Relaxed structures from a DFT study of these cases:
- an O vacancy with added F near the interface of HfO2 on Si(001)
- an O vacancy near the interface of HfO2 on Si(001)

They can include metastable forms and reference structures, such as a clean host or a free molecule. Learned potentials proposed many of the starting structures, and made any amorphous part.

A periodic cell (H4Hf39O90Si104), relaxed in r2SCAN:
237
Lattice="10.8885 0 0 0 10.8885 0 -0.3885 -0.5417 31.6355" pbc="T T T"
O 1.339 9.343 0.151
O 1.191 4.13 0.265
Si 7.638 8.378 0.381
Si 0.167 10.473 0.386
Si 5.344 10.694 0.443
Si 2.414 3.064 0.525
Si 10.872 5.175 0.642
Si 7.444 3.165 0.733
Si 5.832 4.964 0.729
Si 2.394 8.207 0.684
Si 1.246 1.301 1.668
Si 9.332 9.47 1.685
Si 6.538 1.32 1.84
Si 9.309 4.009 1.918
Si 3.977 4.09 1.924
Si 6.706 6.783 1.897
Si 3.926 9.478 1.893
Si 1.145 6.729 1.963
Si 8.019 -0.035 3.109
Si 10.734 2.586 3.139
Si 2.55 0 3.179
Si 5.289 8.104 3.234
Si 10.631 8.136 3.194
Si 5.22 2.641 3.281
Si 2.591 5.426 3.271
Si 8.058 5.452 3.294
Si 9.364 1.285 4.54
Si 1.198 3.995 4.529
Si 1.159 9.502 4.522
Si 6.674 9.497 4.529
Si 3.881 1.295 4.629
Si 6.634 4.042 4.573
Si 3.919 6.782 4.627
Si 9.392 6.784 4.652
Si 5.298 -0.064 5.922
Si 10.703 -0.06 5.928
Si 8.011 2.667 5.908
Si 10.765 5.377 5.93
Si 2.524 8.146 5.923
Si 7.995 8.145 5.946
Si 2.531 2.673 5.954
Si 5.275 5.391 5.956
Si 1.171 1.306 7.293
Si 6.649 1.306 7.293
Si 3.908 4.028 7.318
Si 9.376 4.027 7.271
Si 1.211 6.748 7.311
Si 6.643 6.77 7.292
Si 3.918 9.476 7.278
Si 9.358 9.477 7.321
Si 2.559 -0.049 8.626
Si 8.021 5.402 8.619
Si 5.264 8.107 8.648
Si 7.995 -0.054 8.682
Si 5.282 2.659 8.665
Si 10.718 2.674 8.652
Si 2.564 5.391 8.693
Si 10.718 8.101 8.669
Si 3.897 1.291 10.02
Si 9.372 1.321 10.022
Si 1.187 4.013 10.043
Si 6.668 4.054 9.981
Si 3.946 6.746 10.043
Si 9.361 6.726 10.033
Si 1.221 9.473 9.994
Si 6.608 9.461 10.03
Si -0.122 -0.039 11.349
Si 5.235 -0.07 11.396
Si 2.547 2.64 11.405
Si 8.023 2.717 11.352
Si 5.315 5.365 11.387
Si 10.726 5.375 11.415
Si 2.575 8.122 11.368
Si 7.956 8.063 11.373
Si 6.598 1.389 12.643
Si 9.366 9.467 12.608
Si 3.947 3.992 12.731
Si 1.251 6.743 12.723
Si 1.203 1.285 12.812
Si 9.371 4.016 12.805
Si 6.634 6.7 12.815
Si 3.884 9.452 12.806
Si 8.011 0.023 13.845
Si 10.711 8.119 13.969
Si 5.271 2.643 14.144
Si 2.649 5.379 14.086
Si 2.539 -0.077 14.223
Si -0.126 2.677 14.19
Si 8.007 5.337 14.207
Si 5.231 8.057 14.154
Si 6.702 9.562 15.171
Si 9.273 1.266 15.371
Si 9.496 6.723 15.402
Si 1.32 4.055 15.508
Si 1.112 9.382 15.48
Si 3.971 1.244 15.595
Si 6.607 3.974 15.592
Si 3.921 6.685 15.628
Si 8.142 8.29 16.425
Si 0.35 5.82 16.724
Si 1.995 7.572 16.681
Si 10.305 10.517 16.667
Si 5.59 -0.053 16.788
Si 7.698 2.274 16.809
Si 2.899 2.916 16.889
Si 5.136 5.141 17.06
O 6.974 7.504 17.207
O 9.157 9.408 17.247
O 6.641 1.101 17.351
O 4.025 3.968 17.572
H 8.372 2.855 17.996
O 5.09 9.851 18.029
O 10.574 0.303 18.143
H 2.2 7.984 18.089
O -0.013 5.362 18.227
O 2.314 2.329 18.298
O 5.711 5.695 18.491
Hf 5.986 7.856 18.91
O 7.668 8.863 19.322
Hf 0.972 1.355 19.466
Hf 9.143 10.172 19.525
O 3.975 7.918 19.603
O 1.808 10.313 19.68
O 10.576 2.82 19.794
O 8.551 6.08 19.788
Hf 3.814 10.015 19.799
O 8.057 0.977 19.887
O 4.299 1.12 19.907
O 5.934 3.044 20.016
Hf 10.113 4.842 19.981
Hf 3.875 3.243 20.139
O 10.21 8.655 20.323
O 2.45 4.639 20.437
Hf 6.841 4.934 20.439
O 8.515 3.764 20.709
O 6.464 7.035 20.654
O 10.539 0.38 20.833
Hf 6.218 1.068 20.763
O 5.599 9.891 20.848
O 4.801 5.07 21.024
O 2.067 2.003 21.07
Hf 3.341 6.616 21.104
Hf 8.275 7.809 21.137
Hf 9.234 1.993 21.413
O 0.352 5.303 21.546
Hf 0.862 9.557 21.498
O 1.577 7.655 21.583
O 8.311 9.875 21.554
O 3.165 10.016 21.77
O 7.332 1.978 22.214
O 3.912 3.034 22.199
Hf 1.672 3.872 22.302
O 9.166 6.388 22.386
O 4.403 7.632 22.383
O 6.887 4.971 22.499
O 5.149 0.799 22.643
O -0.191 2.855 22.563
Hf 3.132 1.042 22.694
O 3.015 5.489 22.932
Hf 5.001 9.395 22.935
Hf 0.176 6.808 22.992
O 10.378 8.803 23.023
O 7.441 8.026 23.11
O 1.191 -0.123 23.224
Hf 4.99 4.603 23.21
O 9.238 0.814 23.42
Hf 8.57 9.742 23.579
O 2.052 2.343 23.755
Hf 7.833 6.108 23.972
Hf 0.19 1.516 24.093
Hf 6.74 1.518 24.09
O 0.861 5.082 24.076
O 6.629 10.374 24.121
O 1.699 7.764 24.344
O 3.501 10.463 24.32
O 5.84 3.241 24.406
O 5.737 6.015 24.526
O 9.934 6.692 24.822
O 4.983 8.585 24.887
Hf 2.601 6.031 24.977
O 3.65 4.306 25.093
O 8.513 4.474 25.221
Hf 1.664 9.614 25.215
O 0.204 2.901 25.54
O 5.103 1.3 25.644
O 8.804 9.68 25.648
O 0.82 0.467 25.782
O 7.927 1.533 25.777
Hf 10.488 4.859 25.765
O 7.66 7.124 25.797
Hf 4.748 10.271 26.035
Hf 5.699 7.22 26.135
Hf 4.412 3.04 26.356
O 3.655 6.874 26.519
Hf 9.417 7.859 26.513
O 1.397 5.707 26.574
O 0.352 8.793 26.663
O 2.995 9.609 26.793
Hf 7.813 3.324 26.864
O 5.954 4.234 26.891
O 6.263 9.254 27.072
Hf 8.025 -0.105 27.302
O 2.541 2.734 27.324
Hf 0.505 1.881 27.351
O 9.781 3.443 27.369
O 9.879 6.068 27.504
O 9.845 0.548 27.826
O 4.503 0.323 28.018
O 7.113 1.729 28.051
Hf 2.358 6.709 28.144
O 6.151 6.759 28.14
O 8.925 8.957 28.184
O 1.442 0.279 28.578
O 3.698 5.317 28.694
Hf -0.061 9.772 28.666
O 4.762 2.972 28.774
O 7.829 4.352 28.753
Hf 5.869 4.904 28.899
Hf 3.109 9.99 28.893
Hf 10.117 4.697 29.01
O 1.629 8.509 28.983
O 0.559 3.03 29.073
Hf 2.536 3.646 29.146
O 6.951 -0.42 29.23
O 1.222 5.412 29.206
O 4.355 8.45 29.2
Hf 6.352 8.514 29.202
Hf 5.673 1.199 29.319
O 7.499 7.379 30.485
O 10.224 10.248 30.505
O 4.392 -0.052 30.668
O 2.792 2.436 30.728
O 5.37 4.873 30.813
H 7.261 2.289 30.884
O 9.778 5.128 30.916
H 2.665 6.999 31.16
O 6.064 8.999 31.574
